Relaxed structures: Pnma LaLuO3(100) on F-43m BAs(110)

1 cell of LaLuO3(100) on 3 of BAs(110), with [001] along [1-1-2]; the film is strained by +1.3% and −0.2% in the plane and −0.5% along its normal. The learned potential PET-MAD placed the film on the substrate, for up to three pairs of terminations. DFT then relaxed up to 6 Å on each side of the interface, with the rest of the substrate held and the rest of the film rigid, and the same atoms of each slab alone.

The strained slab of Pnma LaLuO3(100) alone (14 La, 14 Lu and 42 O atoms), relaxed in r2SCAN+rVV10:
70
Lattice="3.3803 4.7805 0 -6.7606 4.7805 0 0 0 33.6" pbc="T T F"
O 0.637 5.527 7.097
O -2.966 8.074 7.098
O 0.392 1.83 7.612
La -1.588 6.202 7.783
Lu -1.66 2.346 7.971
Lu -5.199 4.849 7.973
O -3.63 3.314 8.095
La 1.702 3.684 8.057
O -1.1 4.19 9.099
O -3.648 5.992 9.1
O -1.903 1.368 9.771
O -6.041 4.293 9.773
O 1.34 3.173 10.553
La -3.262 3.832 10.559
Lu 0.046 4.903 10.847
Lu -3.359 7.309 10.848
O -1.264 6.662 11.013
La 0.011 1.294 11.176
O -1.378 3.802 12.071
O -3.918 5.596 12.072
O 1.134 5.567 12.652
O -3.109 8.56 12.653
O 0.445 1.898 13.543
La -1.691 6.049 13.546
Lu -1.648 2.528 13.828
Lu -5.027 4.917 13.828
O -3.739 3.159 14.11
La 1.777 3.787 14.106
O -1.049 4.267 15.001
O -3.563 6.053 15.001
O 1.504 6.056 15.618
O -2.741 9.049 15.618
O 1.334 3.159 16.507
La -3.292 3.787 16.513
Lu 0.043 4.917 16.791
Lu -3.336 7.308 16.791
La -0.002 1.268 17.071
O -1.244 6.679 17.075
O -1.42 3.781 17.967
O -3.935 5.567 17.967
O 1.134 5.567 18.581
O -3.109 8.56 18.582
O 0.445 1.898 19.472
La -1.691 6.049 19.475
Lu -1.648 2.528 19.757
Lu -5.027 4.917 19.757
O -3.739 3.159 20.039
La 1.777 3.787 20.035
O -1.049 4.267 20.93
O -3.563 6.053 20.93
O 1.504 6.056 21.547
O -2.741 9.049 21.547
La -3.29 3.779 22.405
O 1.352 3.173 22.512
Lu 0.057 4.938 22.752
Lu -3.311 7.321 22.753
O -1.238 6.679 23.049
La -0.02 1.227 23.058
O -1.401 3.696 23.827
O -4.01 5.529 23.82
O 1.213 5.624 24.513
O -3.049 8.636 24.514
O 0.373 1.784 25.479
Lu -1.624 2.717 25.648
Lu -4.845 4.993 25.647
La -1.605 6.155 25.551
La 1.689 3.645 25.87
O -3.688 3.211 26.002
O -0.525 4.327 26.532
O -3.685 6.559 26.528
